Relaxed structures from a DFT study of these cases:
- the reaction Al* + F* + H2(g) → AlH* + HF(g) at a top Al atom (originally bonded to 5 F) on amorphous AlF3
- the reaction AlH* + 2 F* → Al vacancy + AlHF2(g) at a top Al atom (originally bonded to 5 F) on amorphous AlF3
- the reaction Al* + 3 F* → Al vacancy + AlF3(g) at a top Al atom (originally bonded to 5 F) on amorphous AlF3
- the reaction Al* + 3 F* + H2(g) → Al vacancy + AlHF2(g) + HF(g) at a top Al atom (originally bonded to 5 F) on amorphous AlF3
- gaseous AlHF2
- the reaction Al* + F* + SiH4(g) → AlH* + SiH3F(g) at a top Al atom (originally bonded to 5 F) on amorphous AlF3
- the reaction Al* + 3 F* + SiH4(g) → Al vacancy + AlHF2(g) + SiH3F(g) at a top Al atom (originally bonded to 5 F) on amorphous AlF3
- a top Al atom (originally bonded to 5 F) carrying 1 H (the surface has 1 F fewer) on amorphous AlF3

They can include metastable forms and reference structures, such as a clean host or a free molecule. Learned potentials proposed many of the starting structures, and made any amorphous part.

A slab (Al26F77H), relaxed in r2SCAN+rVV10 with the first 46 atoms held:
104
Lattice="11.8 0 0 0 11.8 0 0 0 30" pbc="T T F"
F 4.232 4.825 6
F 7.532 1.779 6.13
F 10.342 5.325 6.443
F 2.016 9.974 6.829
F 7.903 9.888 6.899
Al 4.697 4.267 7.444
F 6.122 3.341 7.53
Al 11.364 5.458 7.707
F 3.71 11.646 7.723
Al 7.35 1.844 7.753
F 1.009 4.67 7.779
F 11.747 7.155 7.963
F 8.115 0.281 8.149
F 3.412 3.431 8.271
Al 2.283 10.611 8.316
F 5.844 1.202 8.478
F 8.47 3.032 8.482
Al 7.776 10.323 8.475
F 5.192 5.487 8.572
F 8.336 5.902 8.649
F 10.634 9.55 8.709
F 6.002 10.549 8.81
F 1.229 0.101 8.916
F 10.462 4.67 9.047
F 7.917 8.578 9.028
F 1.334 9.37 9.172
Al 4.735 11.797 9.189
F 10.519 0.716 9.45
Al 11.653 8.364 9.37
F 3.644 1.397 9.634
Al 8.75 4.389 9.651
F 3.485 10.546 9.693
F 10.215 7.314 9.765
F 1.349 2.265 10.023
F 6.98 4.283 10.031
F 1.316 7.132 9.981
Al 8.42 7.184 9.966
Al 3.026 3.008 10.056
Al 0.193 0.911 10.197
F 8.186 10.702 10.195
F 4.612 3.821 10.345
F 2.213 4.594 10.252
F 6.625 6.798 10.317
F 7.722 1.379 10.414
Al 5.566 5.362 10.387
F 4.015 6.357 10.532
F 5.321 0.178 10.879
F 8.839 5.691 10.893
F 9.294 3.355 11.011
Al 2.308 6.219 11.118
F 11.462 8.989 11.112
F 0.518 11.39 11.334
Al 8.425 0.208 11.39
F 8.628 8.206 11.447
F 11.196 1.864 11.516
F 3.239 2.469 11.796
F 0.755 5.856 11.905
F 9.887 11.083 11.889
F 5.311 9.754 12.054
F 5.818 5.043 12.156
F 2.487 7.556 12.306
F 3.097 5.128 12.426
Al 11.395 10.169 12.442
F 7.106 11.57 12.494
F 3.436 11.677 12.547
F 8.934 1.437 12.611
Al 10.043 2.813 12.582
F 11.133 4.181 12.571
F 5.278 7.341 12.643
Al 5.285 11.471 12.6
F 10.225 6.65 12.773
F 7.618 6.545 12.892
F 1.351 1.742 13.046
F 1.112 9.479 13.078
Al 8.873 7.824 13.188
Al 3.154 1.523 13.321
F 4.978 1.29 13.426
Al 11.633 5.689 13.396
F 10.159 9.114 13.37
F 7.422 8.917 13.537
Al 6.075 6.053 13.646
Al 5.528 8.842 13.619
F 8.983 3.855 13.696
F 11.603 11.405 13.8
F 10.922 2.11 14.011
F 0.529 7.185 14.01
Al 2.065 8.2 14.023
F 3.768 8.866 13.966
Al 2.993 4.91 14.118
F 1.247 4.706 14.18
F 5.518 10.582 14.193
F 3.227 3.143 14.251
F 4.718 5.14 14.411
Al 0.52 1.057 14.489
F 2.394 0.711 14.733
F 7.117 5.114 14.733
F 2.812 6.564 14.67
F 10.699 5.268 14.835
F 8.913 6.975 14.822
F 5.897 7.494 14.818
Al 8.906 5.108 15.067
F 1.752 8.874 15.51
F 0.286 1.233 16.101
H 8.875 4.596 16.534
